Relaxed surfaces of MoIr (P-6m2)

Miller indices refer to the conventional cell with roughly a = 2.8 Å, c = 4.4 Å. A slab's termination, or an adsorbate's site, needn't be the most stable one. Unless it was free, the lattice is the bulk crystal's, which may come from another functional.

A (0001) slab (4 Ir and 4 Mo atoms), relaxed in r2SCAN with the first 4 atoms held:
8
Lattice="2.7634 0 0 -1.3817 2.3931 0 0 0 30.1845" pbc="T T F"
Mo 0 0 11.748
Ir 0 1.595 13.978
Mo 0 0 16.207
Ir 0 1.595 18.436
Mo 0 0 7.333
Ir 0 1.595 9.498
Mo 0 0 20.694
Ir 0 1.595 22.786

A (10-10) slab (7 Ir and 7 Mo atoms), relaxed in r2SCAN with the first 6 atoms held:
14
Lattice="2.7634 0 0 0 4.4584 0 0 0 29.7365" pbc="T T F"
Mo 0 0 12.076
Ir 1.382 2.229 12.874
Mo 1.382 0 14.469
Ir 0 2.229 15.267
Mo 0 0 16.863
Ir 1.382 2.229 17.66
Mo 0 0 7.356
Ir 1.382 2.229 8.104
Mo 1.382 0 9.674
Ir 0 2.229 10.482
Mo 1.382 0 19.265
Ir 0 2.229 20.043
Mo 0 0 21.707
Ir 1.382 2.229 22.32

A (10-11) slab (7 Ir and 7 Mo atoms), relaxed in r2SCAN with the first 6 atoms held:
14
Lattice="2.7634 0 0 1.3817 5.0601 0 0 0 27.5829" pbc="T T F"
Ir 2.763 4.383 11.507
Mo 2.763 1.665 11.859
Ir 1.382 3.252 13.616
Mo 1.382 0.533 13.967
Ir 2.763 2.12 15.724
Mo 1.382 4.461 16.076
Ir 1.38 1.695 7.415
Mo 2.764 3.986 7.596
Ir 2.763 0.443 9.41
Mo 1.382 2.791 9.695
Ir 1.381 1.006 17.857
Mo 2.762 3.325 18.192
Ir 1.381 4.869 19.85
Mo 1.379 2.183 20.257

A (20-21) slab (14 Ir and 14 Mo atoms), relaxed in r2SCAN with the first 12 atoms held:
28
Lattice="2.7634 0 0 1.3817 9.2324 0 0 0 29.7963" pbc="T T F"
Mo 1.382 7.992 11.913
Ir 2.763 5.632 12.105
Mo 2.763 3.065 13.068
Ir 1.382 0.706 13.261
Mo 2.763 7.371 14.224
Ir 1.382 5.012 14.417
Mo 1.382 2.445 15.38
Ir 2.763 0.085 15.572
Mo 1.382 6.751 16.535
Ir 2.763 4.391 16.728
Mo 2.763 1.825 17.691
Ir 2.763 8.697 17.884
Mo 2.766 0.031 7.347
Ir 2.766 6.99 7.606
Mo 2.765 4.291 8.38
Ir 1.384 1.96 8.641
Mo 2.765 8.572 9.574
Ir 1.384 6.223 9.806
Mo 1.382 3.695 10.723
Ir 2.765 1.342 10.943
Mo 2.763 6.115 18.867
Ir 1.382 3.787 19.057
Mo 1.382 1.194 19.994
Ir 1.381 8.086 20.182
Mo 1.382 5.472 21.234
Ir 2.763 3.071 21.298
Mo 2.763 0.585 22.26
Ir 2.764 7.493 22.363
